Relaxed surfaces of Sr2Mg12Ag7 (P-6)

Miller indices refer to the conventional cell with roughly a = 11.1 Å, c = 4.5 Å. A slab's termination, or an adsorbate's site, needn't be the most stable one. Unless it was free, the lattice is the bulk crystal's, which may come from another functional.

A (30-31) slab (28 Ag, 48 Mg and 8 Sr atoms), relaxed in r2SCAN+rVV10 with the first 36 atoms held:
84
Lattice="11.0442 0 0 5.5221 16.3736 0 0 0 25.3604" pbc="T T F"
Mg 7.174 7.912 10.669
Mg 5.451 10.618 10.701
Ag 10.276 16.055 10.73
Ag 13.717 10.532 10.821
Mg 3.722 7.763 10.877
Mg 14.754 13.182 10.931
Ag 6.566 13.168 10.95
Mg 12.969 15.727 11.187
Ag 8.435 1.974 11.337
Mg 7.878 4.711 11.325
Mg 3.238 4.639 11.425
Sr 11.044 12.713 11.582
Mg 2.973 1.578 11.887
Mg 9.884 7.007 11.927
Ag 9.139 9.755 11.9
Mg 8.28 14.877 12.367
Ag 12.609 6.625 12.457
Mg 11.884 9.334 12.485
Sr 11.044 3.596 12.875
Ag 5.522 9.053 12.875
Mg 5.67 6.092 13.199
Ag 4.754 3.277 13.317
Mg 7.174 11.508 13.257
Mg 5.451 14.214 13.289
Ag 13.717 14.128 13.409
Ag 1.044 0.39 13.538
Mg 9.232 0.404 13.518
Mg 14.767 11.358 13.464
Mg 7.447 2.949 13.774
Ag 8.435 5.569 13.925
Mg 7.878 8.307 13.912
Mg 3.238 8.235 14.012
Sr 11.044 16.309 14.169
Mg 2.973 5.173 14.475
Mg 9.884 10.603 14.514
Ag 9.139 13.351 14.488
Sr 5.548 12.755 7.773
Ag 5.557 1.807 7.995
Mg 5.74 6.964 7.966
Mg 7.112 4.105 8.31
Mg 3.725 9.451 8.26
Mg 11.39 15.186 8.33
Mg 3.861 4.068 8.393
Ag 6.508 9.558 8.411
Ag 10.366 12.466 8.44
Ag 2.994 6.744 8.515
Mg 13.087 12.133 8.518
Mg 8.058 1.061 8.577
Mg 3.131 1.014 8.774
Ag 14.078 14.713 8.773
Sr 11.05 9.065 9.02
Mg 9.932 3.412 9.287
Ag 8.976 6.129 9.294
Mg 8.509 14.354 9.315
Ag 1.587 3.015 9.846
Mg 11.837 5.703 9.777
Mg 8.254 11.261 9.774
Sr 11.043 0.001 10.329
Ag 5.528 5.523 10.259
Mg 5.72 2.434 10.759
Mg 2.705 2.105 14.948
Ag 12.63 10.168 15.122
Mg 11.952 12.84 15.055
Ag 5.471 12.652 15.45
Sr 10.982 7.173 15.478
Mg 5.605 9.71 15.696
Mg 7.27 15.072 15.69
Ag 8.198 1.348 15.927
Mg 10.965 1.344 16.013
Ag 4.696 6.85 15.959
Mg 14.721 14.909 16.027
Ag 12.023 3.982 16.073
Mg 9.233 3.942 16.162
Mg 7.345 6.605 16.353
Ag 8.33 9.228 16.396
Mg 7.794 11.915 16.514
Sr 5.513 3.49 16.621
Mg 14.362 11.746 16.742
Ag 3.814 0.466 16.849
Mg 2.939 8.716 17.082
Mg 9.94 14.135 17.071
Mg 2.618 5.728 17.439
Ag 12.649 13.761 17.512
Mg 6.54 0.027 17.58

A (10-10) slab (14 Ag, 24 Mg and 4 Sr atoms), relaxed in r2SCAN+rVV10 with the first 21 atoms held:
42
Lattice="4.4299 0 0 0 11.0442 0 0 0 33.2505" pbc="T T F"
Mg 2.215 1.16 12.116
Ag 2.215 9.479 12.769
Mg 0 3.167 12.968
Mg 0 7.806 13.091
Mg 2.215 5.374 13.683
Ag 2.215 2.609 14.577
Sr 0 0 14.878
Mg 2.215 8.071 15.255
Ag 0 6.29 15.423
Mg 0 3.597 15.986
Mg 2.215 1.813 17.265
Ag 2.215 10 17.289
Mg 0 8.286 17.44
Sr 2.215 5.522 18.067
Mg 0 0.071 18.576
Ag 0 2.849 18.723
Ag 0 7.428 20.053
Mg 2.215 9.392 20.13
Mg 2.215 1.8 20.386
Mg 0 4.683 20.774
Ag 0 0 21.255
Mg 2.215 7.461 7.69
Ag 2.215 4.606 7.788
Mg 0 2.927 7.976
Sr 2.215 0.019 8.643
Mg 0 5.757 8.929
Ag 0 8.492 9.079
Ag 0 1.867 10.482
Mg 2.215 3.892 10.554
Mg 2.215 7.376 10.817
Mg 0 10.183 11.234
Ag 0 5.525 11.611
Mg 2.215 6.678 21.732
Ag 2.215 3.985 22.483
Mg 0 2.337 22.613
Mg 0 8.661 22.561
Mg 2.215 10.787 23.059
Ag 2.215 8.061 24.228
Sr 0 5.496 24.474
Ag 0 0.51 24.573
Mg 2.215 2.254 24.823
Mg 0 9.064 25.602
